Relaxed structures from a DFT study of interstitial O in amorphous InGaZnO4 (cooled at 270 K/ps)

They can include metastable forms and reference structures, such as a clean host or a free molecule. Learned potentials proposed many of the starting structures, and made any amorphous part.

A periodic cell (Ga24In24O97Zn24), relaxed in r2SCAN:
169
Lattice="13.0094 0 0 0 13.0094 0 0 0 13.0094" pbc="T T T"
Ga 8.55 1.336 0.029
Zn 0.567 6.572 0.008
Ga 3.767 0.761 0.071
O 6.83 10.249 0.069
O 7.31 2.671 0.216
O 8.858 7.962 0.23
O 3.324 2.523 0.515
Ga 8.185 11.462 0.48
O 11.922 3.615 0.625
O 3.275 6.024 0.594
Zn 3.783 8.15 0.596
O 12.751 10.034 0.726
In 5.351 5.657 0.822
O 11.721 12.605 0.978
O 7.43 5.483 1.231
Zn 10.633 7.413 1.204
O 8.375 0.081 1.358
O 5.525 7.634 1.478
In 7.311 8.796 1.514
O 4.266 12.828 1.554
In 10.901 10.724 1.698
O 1.399 12.295 1.855
Ga 10.892 4.197 1.957
O 0.847 6.986 1.964
O 10.088 5.822 2.115
Zn 0.356 8.885 2.144
O 8.672 10.438 2.084
In 7.274 3.484 2.232
O 3.563 9.238 2.162
O 5.052 4.127 2.278
O 9.478 3.008 2.446
In 2.93 11.153 2.433
O 1.123 2.014 2.518
In 3.093 2.937 2.494
Zn 2.582 6.113 2.473
O 11.214 8.714 2.526
In 12.801 0.306 2.733
Zn 7.862 0.324 3.2
O 6.639 1.828 3.214
Zn 8.544 6.102 3.155
Ga 4.798 8.387 3.336
In 5.102 0.452 3.369
O 2.032 4.468 3.474
O 12.109 4.455 3.451
O 6.534 8.975 3.464
O 1.246 9.951 3.526
Zn 0.122 6.242 3.615
O 11.434 11.632 3.561
Ga 0.385 3.162 3.718
O 4.101 6.658 3.675
Zn 7.519 10.585 3.778
O 11.861 1.775 4.013
Ga 10.064 2.172 4.008
O 7.362 4.845 3.991
Zn 5.413 5.15 3.954
O 6.543 12.167 4.039
O 3.631 1.82 4.228
O 3.706 11.987 4.162
O 8.957 7.714 4.257
Ga 10.75 8.28 4.285
O 9.312 0.565 4.393
O 0.641 12.849 4.74
O 11.687 6.739 4.781
Ga 2.136 8.973 4.832
Zn 2.431 0.349 4.885
O 1.456 7.271 4.927
Ga 10.175 12.048 4.877
O 4.005 9.123 4.984
O 8.952 10.695 5.108
In 12.906 10.939 5.121
Zn 10.828 5.072 5.184
O 1.032 2.655 5.423
O 9.797 3.363 5.36
Zn 3.119 6.243 5.438
O 11.766 9.286 5.408
O 4.588 4.573 5.579
In 3.066 3.235 5.741
Zn 12.504 1.01 5.847
Zn 8.053 4.155 5.762
Ga 8.221 7.285 5.92
In 4.302 11.118 5.967
O 1.541 10.117 6.184
O 6.45 6.942 6.279
Zn 12.761 7.724 6.321
O 11.348 12.368 6.271
O 9.159 5.781 6.353
O 2.058 4.962 6.629
O 6.2 10.339 6.641
O 3.167 12.807 6.615
Ga 8.063 10.365 6.668
O 11.654 4.598 6.933
O 6.863 3.496 7.099
In 0.459 3.742 7.188
O 4.005 6.816 7.166
In 5.183 8.504 7.168
O 8.39 8.621 7.212
Zn 10.44 2.938 7.302
In 5.653 5.199 7.329
O 12.3 2.011 7.515
O 11.315 7.661 7.611
O 3.704 10.007 7.692
O 9.395 1.421 7.806
O 2.733 2.337 7.753
O 1.131 7.841 7.881
Zn 10.242 12.727 7.879
Ga 1.72 9.593 7.995
O 8.8 11.402 7.96
In 10.515 5.869 8.135
Ga 2.629 0.508 8.168
In 2.376 6.28 8.353
O 12.965 10.339 8.45
In 7.737 2.299 8.58
O 9.403 4.077 8.765
Zn 11.786 8.854 8.924
O 4.278 4.673 8.958
O 1.282 4.476 9.095
In 7.753 7.897 9.072
O 1.051 0.256 9.195
O 6.684 0.553 9.187
Ga 2.937 3.469 9.19
O 6.902 5.823 9.154
O 5.691 8.285 9.342
Zn 12.197 1.534 9.37
Zn 3.908 10.88 9.452
O 3.726 12.878 9.465
In 7.596 11.621 9.564
Ga 12.954 11.761 9.552
O 11.359 12.778 9.559
O 9.351 6.791 9.695
O 2.287 9.869 9.82
Ga 8.364 4.888 10.042
O 11.865 5.842 9.955
Ga 5.296 0.2 10.31
O 3.155 6.799 10.262
O 7.264 3.309 10.404
In 5.178 6.2 10.351
O 7.973 9.587 10.403
O 5.638 11.291 10.38
Ga 0.053 4.614 10.527
O 12.178 3.009 10.6
O 2.682 2.699 10.793
O 11.075 8.681 10.761
O 8.93 12.612 10.833
Ga 2.591 8.441 10.94
Zn 1.628 1.078 11.008
Ga 10.722 6.71 11.102
O 12.689 11.196 11.3
In 6.025 9.324 11.353
O 9.197 5.364 11.701
Zn 9.45 9.347 11.655
O 5.168 1.279 11.797
Ga 6.139 2.921 11.803
In 10.942 12.566 11.776
O 6.487 7.015 11.867
O 4.076 8.954 11.928
O 7.934 12.845 11.905
O 12.891 0.89 11.959
O 5.055 4.475 11.963
O 1.04 4.976 12.018
Zn 12.581 9.196 11.966
O 1.22 8.182 12.083
O 2.504 12.814 12.176
O 10.184 1.508 12.285
Ga 11.822 2.396 12.348
In 2.906 4.194 12.323
Ga 8.054 6.345 12.714
O 11.647 6.935 12.695
O 9.874 10.907 12.738
In 0.64 12.026 13.004

A periodic cell (Ga24In24O97Zn24), relaxed in HSE06:
169
Lattice="13.0094 0 0 0 13.0094 0 0 0 13.0094" pbc="T T T"
Ga 8.551 1.33 0.024
In 0.631 12.04 0.007
Ga 3.764 0.776 0.083
O 6.84 10.255 0.05
O 7.317 2.664 0.209
O 8.834 7.957 0.24
O 3.308 2.533 0.53
Ga 8.192 11.467 0.482
O 11.899 3.601 0.628
O 3.283 6.014 0.585
Zn 3.823 8.176 0.583
O 12.741 10.039 0.725
In 5.336 5.641 0.841
O 11.732 12.606 0.997
O 7.406 5.46 1.202
Zn 10.614 7.401 1.201
O 8.376 0.084 1.352
O 5.537 7.623 1.455
In 7.296 8.813 1.494
O 4.252 12.85 1.571
In 10.905 10.728 1.697
O 1.389 12.263 1.866
Ga 10.889 4.193 1.965
O 0.846 6.987 1.959
O 10.079 5.813 2.123
Zn 0.348 8.885 2.139
O 3.594 9.268 2.145
O 8.672 10.439 2.071
In 7.275 3.483 2.224
O 5.044 4.119 2.282
In 2.938 11.162 2.447
O 1.128 1.995 2.538
In 3.083 2.931 2.506
O 9.478 3.013 2.467
Zn 2.586 6.114 2.459
O 11.201 8.715 2.518
In 12.809 0.295 2.745
Zn 7.864 0.348 3.194
O 6.625 1.836 3.192
Zn 8.548 6.101 3.176
Ga 4.794 8.393 3.331
In 5.104 0.458 3.374
O 2.022 4.466 3.447
O 6.529 8.976 3.432
O 12.11 4.439 3.455
O 1.252 9.937 3.526
Zn 0.135 6.223 3.612
O 11.43 11.623 3.564
Ga 0.387 3.15 3.724
O 4.112 6.661 3.661
Zn 7.513 10.585 3.768
O 11.869 1.765 4.018
Ga 10.076 2.174 4.018
O 7.362 4.835 3.982
Zn 5.407 5.129 3.957
O 6.546 12.178 4.002
O 3.632 1.823 4.235
O 3.713 11.989 4.17
O 8.963 7.708 4.28
Ga 10.755 8.272 4.274
O 9.323 0.566 4.38
O 11.697 6.739 4.769
Ga 2.129 8.962 4.835
O 0.638 12.834 4.751
Zn 2.433 0.341 4.898
O 1.47 7.258 4.919
Ga 10.17 12.044 4.874
O 3.991 9.127 4.966
O 8.93 10.712 5.113
In 12.907 10.925 5.102
Zn 10.841 5.075 5.202
O 1.047 2.666 5.428
O 9.807 3.357 5.374
Zn 3.128 6.235 5.432
O 11.761 9.287 5.395
O 4.587 4.563 5.588
In 3.078 3.223 5.762
Zn 8.061 4.157 5.76
Zn 12.492 0.996 5.854
Ga 8.232 7.286 5.943
In 4.285 11.099 5.965
O 1.522 10.098 6.184
O 6.464 6.937 6.309
Zn 12.75 7.727 6.321
O 11.329 12.369 6.272
O 9.17 5.781 6.357
O 2.074 4.945 6.64
O 6.183 10.324 6.613
O 3.162 12.787 6.628
Ga 8.044 10.368 6.667
O 11.668 4.612 6.947
O 6.869 3.507 7.109
In 0.46 3.751 7.178
O 4.013 6.817 7.158
In 5.191 8.498 7.18
O 8.376 8.63 7.224
Zn 10.435 2.948 7.318
In 5.653 5.199 7.333
O 12.304 2.027 7.512
O 11.318 7.658 7.622
O 3.703 9.992 7.678
O 9.387 1.435 7.844
O 2.771 2.329 7.762
O 1.145 7.828 7.869
Zn 10.224 12.731 7.882
Ga 1.713 9.58 7.994
O 8.763 11.416 7.954
In 10.523 5.873 8.145
Ga 2.639 0.506 8.176
In 2.389 6.28 8.341
O 12.972 10.334 8.478
In 7.719 2.298 8.581
O 9.408 4.097 8.766
Zn 11.768 8.863 8.931
O 4.281 4.679 8.957
O 1.285 4.477 9.085
In 7.758 7.898 9.081
O 1.059 0.257 9.201
O 6.68 0.558 9.202
Ga 2.938 3.478 9.188
O 6.897 5.829 9.163
O 5.709 8.296 9.326
Zn 12.196 1.532 9.363
Zn 3.913 10.876 9.436
O 3.733 12.871 9.469
In 7.595 11.63 9.569
Ga 12.959 11.767 9.561
O 11.363 12.774 9.56
O 9.356 6.802 9.686
O 2.299 9.858 9.805
Ga 8.358 4.891 10.036
O 11.857 5.828 9.966
O 3.173 6.812 10.235
Ga 5.294 0.199 10.319
In 5.181 6.206 10.349
O 7.262 3.31 10.398
O 7.972 9.592 10.398
O 5.648 11.293 10.37
Ga 0.061 4.611 10.523
O 12.197 3.003 10.605
O 2.679 2.715 10.792
O 11.068 8.681 10.772
Ga 2.597 8.439 10.93
O 8.916 12.593 10.854
Zn 1.625 1.088 11.02
Ga 10.717 6.706 11.103
In 6.032 9.329 11.34
O 12.695 11.215 11.31
O 9.174 5.387 11.688
Zn 9.445 9.358 11.658
O 5.162 1.286 11.799
Ga 6.144 2.927 11.803
O 6.489 7.04 11.833
In 10.947 12.567 11.773
O 4.086 8.96 11.905
O 7.951 12.839 11.905
O 12.881 0.888 11.965
O 5.057 4.475 11.97
O 1.054 4.977 12.007
Zn 12.587 9.207 11.963
O 1.217 8.181 12.057
O 2.492 12.835 12.201
O 10.185 1.493 12.282
Ga 11.815 2.393 12.345
In 2.909 4.191 12.33
Ga 8.026 6.353 12.706
O 11.635 6.931 12.694
O 9.883 10.919 12.742
Zn 0.56 6.577 13.004

A periodic cell (Ga24In24O97Zn24, charge -1, net moment 1 μB), relaxed in r2SCAN:
169
Lattice="13.0094 0 0 0 13.0094 0 0 0 13.0094" pbc="T T T"
Zn 0.555 6.601 0.013
In 0.662 12.021 0.011
Ga 3.747 0.793 0.065
O 7.277 2.559 0.165
O 6.753 10.187 0.164
Ga 8.143 11.404 0.419
O 3.25 2.537 0.518
O 8.777 7.801 0.523
O 11.812 3.572 0.58
O 3.252 6.012 0.603
Zn 3.837 8.153 0.611
O 12.753 10.056 0.732
In 5.323 5.614 0.835
O 11.726 12.595 1.003
O 7.38 5.322 1.18
Zn 10.588 7.392 1.219
O 8.507 0.029 1.302
O 5.508 7.564 1.56
In 7.297 8.771 1.601
O 4.237 12.858 1.551
In 10.847 10.692 1.717
O 1.394 12.297 1.878
Ga 10.863 4.153 1.968
O 0.838 6.989 1.974
Zn 0.328 8.889 2.148
O 8.645 10.442 2.126
In 7.295 3.423 2.183
O 10.095 5.784 2.158
O 3.569 9.238 2.168
O 4.999 4.091 2.297
In 2.93 11.15 2.435
In 3.073 2.934 2.505
O 9.464 2.994 2.496
Zn 2.568 6.101 2.471
O 11.228 8.699 2.527
O 1.11 1.986 2.55
In 12.781 0.286 2.761
Zn 7.885 0.28 3.083
O 6.659 1.799 3.184
Zn 8.543 6.084 3.166
In 5.104 0.457 3.364
O 12.098 4.415 3.441
Ga 4.774 8.361 3.363
O 1.991 4.468 3.469
O 6.5 8.951 3.535
O 1.231 9.95 3.521
Zn 0.078 6.2 3.568
O 11.412 11.616 3.564
Ga 0.379 3.143 3.741
O 4.049 6.638 3.708
Zn 7.498 10.561 3.821
Zn 5.394 5.122 3.947
Ga 10.035 2.151 4.045
O 7.34 4.837 3.971
O 6.551 12.169 3.963
O 11.84 1.759 4.05
O 3.635 1.828 4.24
O 3.688 12.006 4.157
O 8.939 7.725 4.253
Ga 10.733 8.272 4.273
O 9.263 0.548 4.39
O 11.654 6.711 4.731
Ga 2.102 8.962 4.82
O 0.623 12.84 4.763
Zn 2.409 0.374 4.877
Ga 10.13 12.029 4.861
O 1.394 7.273 4.986
O 3.956 9.106 4.982
Zn 10.789 5.07 5.178
O 8.911 10.696 5.168
In 12.883 10.935 5.154
O 1.053 2.661 5.436
O 9.77 3.363 5.386
O 11.768 9.266 5.388
Zn 3.103 6.252 5.456
O 4.589 4.583 5.599
Zn 8.026 4.193 5.744
In 3.082 3.236 5.766
Zn 12.475 0.986 5.872
Ga 8.202 7.343 5.928
In 4.222 11.107 5.957
Zn 12.773 7.68 6.247
O 1.55 10.107 6.18
O 9.135 5.821 6.346
O 6.435 6.958 6.278
O 11.309 12.352 6.25
O 6.122 10.32 6.522
O 2.062 4.983 6.647
O 3.118 12.812 6.612
Ga 7.959 10.456 6.726
O 11.635 4.607 6.926
O 6.858 3.531 7.101
In 0.454 3.775 7.173
O 3.978 6.849 7.18
In 5.188 8.517 7.173
O 8.338 8.69 7.221
Zn 10.445 2.96 7.311
In 5.65 5.231 7.346
O 12.321 2.04 7.497
O 11.367 7.634 7.552
O 3.701 10.014 7.706
O 2.772 2.354 7.766
Zn 10.152 12.699 7.829
O 9.431 1.471 7.904
O 1.097 7.886 8.025
Ga 1.783 9.627 8.012
O 8.54 11.614 7.957
In 10.498 5.899 8.126
Ga 2.659 0.524 8.187
In 2.369 6.301 8.385
O 0.052 10.376 8.426
In 7.757 2.392 8.604
O 9.381 4.136 8.777
Zn 12.11 8.708 8.864
O 4.27 4.701 8.968
O 1.266 4.492 9.098
O 6.898 5.888 9.149
In 7.751 7.97 9.095
O 1.097 0.29 9.228
Ga 2.933 3.492 9.201
Zn 12.193 1.587 9.349
O 11.48 12.831 9.301
O 6.799 0.679 9.37
O 5.685 8.327 9.359
O 3.812 12.886 9.418
Zn 3.983 10.88 9.472
Ga 12.997 11.774 9.547
O 9.364 6.861 9.681
O 2.345 9.895 9.859
In 7.838 11.857 9.893
O 11.855 5.87 9.951
Ga 8.355 4.97 10.057
Ga 5.343 0.186 10.348
O 3.155 6.801 10.29
O 9.948 11.651 10.327
O 7.24 3.417 10.415
In 5.185 6.234 10.377
O 8.004 9.632 10.415
O 5.68 11.31 10.389
Ga 0.03 4.635 10.528
O 12.125 3.044 10.57
O 11.268 8.657 10.656
O 2.626 2.734 10.799
Zn 1.572 1.121 11.036
Ga 2.63 8.46 10.965
Ga 10.723 6.77 11.1
Zn 9.808 9.805 11.093
O 12.731 11.23 11.297
In 6.073 9.381 11.374
O 9.216 5.433 11.696
O 5.1 1.324 11.781
Ga 6.112 2.942 11.786
O 12.814 0.909 11.948
O 6.484 6.995 11.898
O 4.127 8.931 11.941
In 10.968 12.54 11.934
O 7.799 12.616 11.899
O 5.011 4.478 11.963
O 0.997 4.993 12.031
Zn 12.63 9.203 11.99
O 10.062 1.441 12.098
O 1.27 8.2 12.126
O 2.471 12.851 12.176
Ga 11.678 2.389 12.278
In 2.869 4.216 12.331
O 11.639 7.004 12.7
Ga 8.388 1.13 12.837
Ga 8.035 6.32 12.762
O 9.88 10.809 12.791

A periodic cell (Ga24In24O97Zn24, charge -1, net moment 1 μB), relaxed in HSE06:
169
Lattice="13.0094 0 0 0 13.0094 0 0 0 13.0094" pbc="T T T"
In 0.663 12.023 0.026
Ga 3.745 0.807 0.078
O 6.763 10.183 0.146
O 7.277 2.544 0.155
Ga 8.149 11.404 0.416
O 3.237 2.545 0.533
O 11.792 3.572 0.574
O 3.25 5.99 0.59
O 8.744 7.768 0.567
Zn 3.898 8.198 0.599
O 12.746 10.057 0.732
In 5.291 5.587 0.86
O 11.739 12.589 1.026
O 7.334 5.274 1.119
Zn 10.572 7.372 1.217
O 8.495 0.028 1.289
O 5.515 7.545 1.543
In 7.282 8.785 1.59
O 4.223 12.88 1.57
In 10.848 10.686 1.718
O 1.388 12.265 1.89
Ga 10.858 4.145 1.971
O 0.834 6.988 1.967
Zn 0.322 8.887 2.147
O 8.643 10.441 2.115
In 7.309 3.422 2.169
O 10.082 5.768 2.167
O 3.606 9.272 2.158
O 4.971 4.082 2.313
In 3.057 2.935 2.518
O 9.465 2.991 2.505
Zn 2.571 6.107 2.452
O 11.216 8.695 2.52
In 2.942 11.161 2.456
O 1.113 1.968 2.568
In 12.792 0.272 2.775
Zn 7.882 0.302 3.073
O 6.646 1.813 3.161
Zn 8.56 6.097 3.205
In 5.103 0.47 3.368
O 12.091 4.392 3.444
O 1.962 4.474 3.437
Ga 4.769 8.366 3.365
O 6.494 8.951 3.512
O 1.239 9.937 3.523
Zn 0.099 6.169 3.564
O 11.41 11.603 3.564
Ga 0.377 3.129 3.745
O 4.054 6.642 3.7
Zn 7.49 10.567 3.813
O 6.548 12.181 3.929
Ga 10.045 2.149 4.048
O 7.342 4.833 3.953
Zn 5.389 5.1 3.954
O 11.846 1.745 4.051
O 3.632 1.834 4.248
O 3.699 12.01 4.171
O 8.952 7.727 4.285
Ga 10.747 8.262 4.266
O 9.274 0.547 4.369
O 11.671 6.708 4.715
Ga 2.098 8.958 4.829
O 0.623 12.826 4.772
Zn 2.414 0.365 4.897
Ga 10.125 12.024 4.853
O 1.409 7.266 4.985
O 3.947 9.115 4.97
In 12.884 10.924 5.138
Zn 10.806 5.071 5.192
O 8.885 10.72 5.178
O 1.069 2.675 5.439
O 9.777 3.357 5.388
O 11.769 9.265 5.379
Zn 3.11 6.247 5.455
O 4.588 4.574 5.611
Zn 8.034 4.193 5.739
In 3.094 3.223 5.792
Zn 12.462 0.972 5.876
Ga 8.216 7.346 5.957
In 4.219 11.096 5.962
Zn 12.777 7.677 6.243
O 1.532 10.096 6.183
O 11.292 12.351 6.243
O 9.147 5.819 6.345
O 6.451 6.957 6.309
O 6.114 10.313 6.518
O 3.121 12.796 6.63
O 2.076 4.966 6.658
Ga 7.948 10.459 6.735
O 11.647 4.618 6.936
O 6.862 3.544 7.108
In 0.454 3.78 7.165
O 3.99 6.851 7.175
In 5.198 8.514 7.191
O 8.333 8.698 7.237
Zn 10.439 2.97 7.315
In 5.65 5.234 7.352
O 12.32 2.053 7.487
O 11.379 7.621 7.554
O 3.7 10.004 7.694
O 2.798 2.344 7.776
Zn 10.133 12.709 7.82
O 9.418 1.484 7.919
O 1.12 7.873 8.013
Ga 1.782 9.616 8.013
O 8.526 11.613 7.972
In 10.505 5.899 8.132
Ga 2.663 0.519 8.199
In 2.386 6.3 8.376
O 0.063 10.368 8.452
In 7.744 2.394 8.603
O 9.38 4.149 8.774
Zn 12.091 8.719 8.86
O 4.269 4.704 8.966
O 1.266 4.493 9.086
In 7.76 7.977 9.109
O 1.096 0.287 9.233
Ga 2.93 3.498 9.199
O 6.892 5.893 9.156
Zn 12.176 1.573 9.335
O 5.707 8.342 9.342
O 11.468 12.803 9.292
O 6.792 0.686 9.375
O 3.813 12.884 9.428
Zn 3.987 10.881 9.462
Ga 12.995 11.775 9.557
O 9.37 6.872 9.665
O 2.359 9.885 9.847
In 7.83 11.868 9.895
Ga 8.348 4.973 10.048
O 11.842 5.852 9.96
O 3.178 6.816 10.265
O 9.957 11.716 10.347
Ga 5.341 0.188 10.355
O 7.239 3.416 10.409
In 5.189 6.238 10.378
O 8.014 9.652 10.408
O 5.686 11.315 10.383
Ga 0.032 4.627 10.52
O 12.14 3.03 10.569
O 11.262 8.664 10.657
O 2.619 2.745 10.797
Zn 1.566 1.122 11.045
Ga 2.637 8.458 10.956
Ga 10.717 6.77 11.094
Zn 9.816 9.829 11.09
O 12.738 11.247 11.311
In 6.085 9.389 11.358
O 9.189 5.464 11.679
O 5.094 1.329 11.784
Ga 6.115 2.949 11.786
O 6.495 7.038 11.851
O 4.139 8.943 11.916
O 7.8 12.61 11.891
O 12.806 0.908 11.964
O 5.009 4.479 11.963
O 1.005 4.992 12.013
Zn 12.637 9.211 11.985
In 10.982 12.549 11.974
O 10.067 1.435 12.113
O 1.268 8.196 12.098
O 2.461 12.867 12.204
Ga 11.675 2.392 12.274
In 2.865 4.206 12.334
O 11.625 7.005 12.693
Ga 8.385 1.121 12.825
Ga 7.998 6.324 12.753
O 9.889 10.825 12.796
Zn 0.55 6.603 13.006

A periodic cell (Ga24In24O97Zn24, charge -1, net moment 1 μB), relaxed in r2SCAN:
169
Lattice="13.0094 0 0 0 13.0094 0 0 0 13.0094" pbc="T T T"
Ga 3.786 0.694 0.05
O 7.256 2.62 0.004
Zn 0.591 6.579 0
O 6.845 10.249 0.032
In 0.623 12.012 0.002
O 8.871 7.94 0.23
Ga 8.238 11.443 0.328
O 3.32 2.482 0.472
O 11.888 3.59 0.592
O 3.289 6.04 0.577
Zn 3.812 8.155 0.591
In 5.378 5.662 0.736
O 12.76 10.028 0.733
O 11.681 12.595 0.985
O 8.362 0.092 1.129
O 7.447 5.421 1.161
Zn 10.648 7.405 1.197
O 5.555 7.624 1.466
In 7.32 8.821 1.489
O 4.207 12.805 1.583
In 10.9 10.696 1.707
Ga 10.897 4.195 1.94
O 1.36 12.261 1.873
O 0.877 6.98 1.958
O 8.697 10.463 2.04
In 7.294 3.439 2.063
O 10.1 5.826 2.117
Zn 0.382 8.877 2.138
O 5.052 4.127 2.199
O 3.588 9.249 2.153
In 3.111 2.909 2.45
O 9.481 3.038 2.44
In 2.934 11.161 2.447
O 1.133 1.989 2.524
Zn 2.619 6.097 2.453
O 11.245 8.692 2.526
In 12.779 0.3 2.732
Zn 7.904 0.308 2.969
O 6.663 1.814 3.083
Zn 8.574 6.08 3.185
Ga 4.819 8.389 3.325
In 5.131 0.447 3.352
O 2.059 4.444 3.446
O 12.135 4.443 3.421
O 6.56 8.97 3.447
O 1.258 9.95 3.525
Zn 0.156 6.223 3.6
O 11.419 11.612 3.574
Ga 0.403 3.148 3.719
O 4.121 6.659 3.656
Zn 7.56 10.56 3.802
O 7.371 4.814 3.928
Zn 5.428 5.112 3.88
O 6.613 12.17 3.861
O 11.852 1.774 4.008
Ga 10.049 2.177 3.984
O 3.66 1.83 4.207
O 3.721 12.007 4.176
O 9.29 0.556 4.268
O 8.99 7.734 4.255
Ga 10.793 8.252 4.283
O 0.628 12.842 4.734
Zn 2.417 0.39 4.847
O 11.723 6.713 4.771
Ga 2.145 8.97 4.827
O 1.46 7.275 4.914
Ga 10.148 12.075 4.866
O 4.007 9.136 4.962
In 12.907 10.934 5.119
Zn 10.886 5.04 5.18
O 8.908 10.764 5.203
O 1.047 2.633 5.419
O 9.817 3.355 5.357
Zn 3.144 6.262 5.412
O 11.801 9.265 5.404
O 4.623 4.583 5.537
In 3.074 3.271 5.702
Zn 8.075 4.189 5.703
Zn 12.499 1.011 5.841
Ga 8.273 7.336 5.934
In 4.207 11.116 5.996
O 1.556 10.113 6.187
O 9.195 5.803 6.321
O 6.496 6.988 6.264
Zn 12.822 7.693 6.313
O 11.31 12.387 6.272
O 2.06 4.977 6.56
O 6.167 10.378 6.593
O 3.06 12.806 6.599
Ga 8.017 10.45 6.776
O 11.734 4.569 6.918
O 6.886 3.538 7.052
O 4.016 6.872 7.104
In 5.212 8.536 7.156
O 8.395 8.68 7.228
Zn 10.487 2.939 7.29
In 0.547 3.691 7.257
In 5.687 5.254 7.274
O 12.321 1.982 7.521
O 11.347 7.652 7.573
O 2.703 2.355 7.742
O 3.698 9.995 7.713
O 9.416 1.438 7.804
O 1.168 7.818 7.893
Zn 10.199 12.714 7.875
Ga 1.731 9.577 8.008
Ga 2.537 0.521 8.15
In 10.579 5.854 8.106
O 8.747 11.429 8.128
In 2.435 6.227 8.341
O 12.96 10.336 8.446
In 7.748 2.349 8.534
O 9.455 4.101 8.72
O 4.237 4.833 8.842
Zn 11.817 8.822 8.907
O 1.377 4.46 9.093
O 6.933 5.851 9.129
In 7.789 7.926 9.084
O 0.978 0.249 9.211
O 6.8 0.578 9.223
Ga 3.263 3.329 9.228
O 5.72 8.303 9.332
Zn 12.152 1.497 9.371
O 3.67 12.857 9.399
Zn 3.916 10.898 9.473
Ga 12.901 11.742 9.571
O 11.265 12.742 9.615
O 9.392 6.791 9.656
O 2.279 9.889 9.831
In 7.672 11.754 9.843
O 4.875 2.411 9.888
O 11.915 5.823 9.935
Ga 8.414 4.918 10.002
Ga 5.22 0.413 10.149
In 5.195 6.235 10.319
O 3.176 6.838 10.256
O 5.628 11.338 10.344
O 7.372 3.346 10.373
O 8.007 9.595 10.44
Ga 0.133 4.593 10.476
O 12.204 3.008 10.558
O 11.117 8.64 10.738
O 2.539 2.722 10.802
Ga 2.599 8.457 10.939
Zn 1.572 1.072 11.035
Ga 10.771 6.675 11.086
In 6.003 9.404 11.299
O 12.671 11.183 11.313
Ga 6.003 2.881 11.571
O 8.339 12.593 11.641
O 9.265 5.385 11.672
Zn 9.483 9.245 11.655
In 10.897 12.555 11.832
O 5.254 1.064 11.913
O 5.007 4.489 11.891
O 6.5 6.97 11.87
O 4.087 8.972 11.927
O 12.846 0.881 11.975
O 1.034 4.974 12.024
Zn 12.587 9.191 11.969
O 10.14 1.514 12.1
O 1.238 8.198 12.096
O 2.462 12.795 12.175
Ga 11.77 2.407 12.285
In 2.895 4.197 12.332
Ga 8.412 1.231 12.68
Ga 8.084 6.323 12.685
O 11.671 6.939 12.693
O 9.964 10.806 12.7
